Relaxed structures: Sr2PtZn

Films of Sr2PtZn with (100) faces were cut to different thicknesses. Each has the bulk's composition, and bare surfaces. Indices refer to the conventional cell of the ordered crystal (P21/m). The in-plane lattice was held at the bulk's, and all atoms relaxed.

Sr2PtZn (P21/m), relaxed in r2SCAN+SOC:
{"group": "P2_1/m", "cell": {"a": 6.161, "b": 4.436, "c": 8.817, "beta": 108.65}, "sites": [["Pt", "2e", 0.1697, 0.75, 0.7774], ["Sr", "2e", 0.1995, 0.75, 0.4242], ["Sr", "2e", 0.2751, 0.25, 0.0661], ["Zn", "2e", 0.3394, 0.25, 0.7238]]}

The (100) surface of Sr2PtZn (P21/m), 5.8 Å film, relaxed in r2SCAN:
8
Lattice="4.4477 0 0 0 8.8132 0 0 0 16.9442" pbc="T T F"
Zn 3.336 1.035 6.729
Sr 3.336 6.842 6.932
Sr 1.112 3.355 7.139
Pt 1.112 0.211 7.811
Pt 3.336 4.513 9.133
Sr 3.336 1.369 9.805
Sr 1.112 6.695 10.012
Zn 1.112 3.689 10.215

The (100) surface of Sr2PtZn (P21/m), 5.8 Å film, relaxed in PBEsol:
8
Lattice="4.4059 0 0 0 8.685 0 0 0 16.9442" pbc="T T F"
Zn 3.304 1.062 6.686
Sr 3.304 6.76 6.963
Sr 1.101 3.345 7.206
Pt 1.101 0.209 7.789
Pt 3.304 4.447 9.155
Sr 3.304 1.31 9.739
Sr 1.101 6.58 9.982
Zn 1.101 3.593 10.258

The (100) surface of Sr2PtZn (P21/m), 5.8 Å film, relaxed in r2SCAN+SOC:
8
Lattice="4.437 0 0 0 8.8161 0 0 0 16.9442" pbc="T T F"
Zn 3.328 1.018 6.75
Sr 3.328 6.838 6.935
Sr 1.109 3.349 7.131
Pt 1.109 0.214 7.815
Pt 3.328 4.512 9.129
Sr 3.328 1.376 9.813
Sr 1.109 6.704 10.009
Zn 1.109 3.708 10.194

The (100) surface of Sr2PtZn (P21/m), 11.5 Å film, relaxed in r2SCAN+SOC:
16
Lattice="4.437 0 0 0 8.8161 0 0 0 22.7016" pbc="T T F"
Zn 3.328 0.993 6.571
Sr 3.328 6.795 6.932
Sr 1.109 3.357 7.166
Pt 1.109 0.207 7.616
Pt 3.328 4.487 9.282
Sr 3.328 1.303 9.635
Sr 1.109 6.809 10.085
Zn 1.109 3.666 10.318
Zn 3.328 7.831 12.383
Sr 3.328 4.688 12.617
Sr 1.109 1.378 13.066
Pt 1.109 7.01 13.419
Pt 3.328 2.474 15.085
Sr 3.328 8.139 15.536
Sr 1.109 4.702 15.769
Zn 1.109 1.688 16.131

The (100) surface of Sr2PtZn (P21/m), 17.3 Å film, relaxed in r2SCAN:
24
Lattice="4.4477 0 0 0 8.8132 0 0 0 28.4589" pbc="T T F"
Zn 3.336 1.021 6.531
Sr 3.336 6.811 6.857
Sr 1.112 3.371 7.143
Pt 1.112 0.217 7.565
Pt 3.336 4.486 9.25
Sr 3.336 1.304 9.599
Sr 1.112 6.794 10
Zn 1.112 3.654 10.312
Zn 3.336 7.845 12.267
Sr 3.336 4.69 12.59
Sr 1.112 1.384 13.057
Pt 1.112 7.016 13.262
Pt 3.336 2.432 15.197
Sr 3.336 8.065 15.402
Sr 1.112 4.759 15.869
Zn 1.112 1.603 16.192
Zn 3.336 5.795 18.147
Sr 3.336 2.654 18.458
Sr 1.112 8.144 18.86
Pt 1.112 4.963 19.209
Pt 3.336 0.418 20.894
Sr 3.336 6.077 21.316
Sr 1.112 2.637 21.602
Zn 1.112 8.428 21.928

The (100) surface of Sr2PtZn (P21/m), 17.3 Å film, relaxed in PBEsol:
24
Lattice="4.4059 0 0 0 8.685 0 0 0 28.4589" pbc="T T F"
Zn 3.304 1.068 6.597
Sr 3.304 6.753 6.971
Sr 1.101 3.377 7.25
Pt 1.101 0.251 7.648
Pt 3.304 4.455 9.307
Sr 3.304 1.304 9.651
Sr 1.101 6.718 10.059
Zn 1.101 3.609 10.381
Zn 3.304 7.756 12.279
Sr 3.304 4.631 12.619
Sr 1.101 1.376 13.069
Pt 1.101 6.913 13.288
Pt 3.304 2.398 15.171
Sr 3.304 7.935 15.39
Sr 1.101 4.68 15.84
Zn 1.101 1.555 16.18
Zn 3.304 5.702 18.078
Sr 3.304 2.593 18.4
Sr 1.101 8.007 18.808
Pt 1.101 4.856 19.151
Pt 3.304 0.375 20.811
Sr 3.304 5.934 21.209
Sr 1.101 2.558 21.488
Zn 1.101 8.243 21.862

The (100) surface of Sr2PtZn (P21/m), 17.3 Å film, relaxed in r2SCAN+SOC:
24
Lattice="4.437 0 0 0 8.8161 0 0 0 28.4589" pbc="T T F"
Zn 3.328 0.982 6.53
Sr 3.328 6.782 6.862
Sr 1.109 3.343 7.146
Pt 1.109 0.191 7.558
Pt 3.328 4.46 9.255
Sr 3.328 1.277 9.596
Sr 1.109 6.772 9.999
Zn 1.109 3.638 10.308
Zn 3.328 7.832 12.273
Sr 3.328 4.682 12.595
Sr 1.109 1.381 13.058
Pt 1.109 7.017 13.261
Pt 3.328 2.434 15.198
Sr 3.328 8.07 15.401
Sr 1.109 4.77 15.864
Zn 1.109 1.619 16.186
Zn 3.328 5.813 18.151
Sr 3.328 2.679 18.46
Sr 1.109 8.174 18.863
Pt 1.109 4.992 19.204
Pt 3.328 0.445 20.901
Sr 3.328 6.109 21.313
Sr 1.109 2.67 21.597
Zn 1.109 8.469 21.929
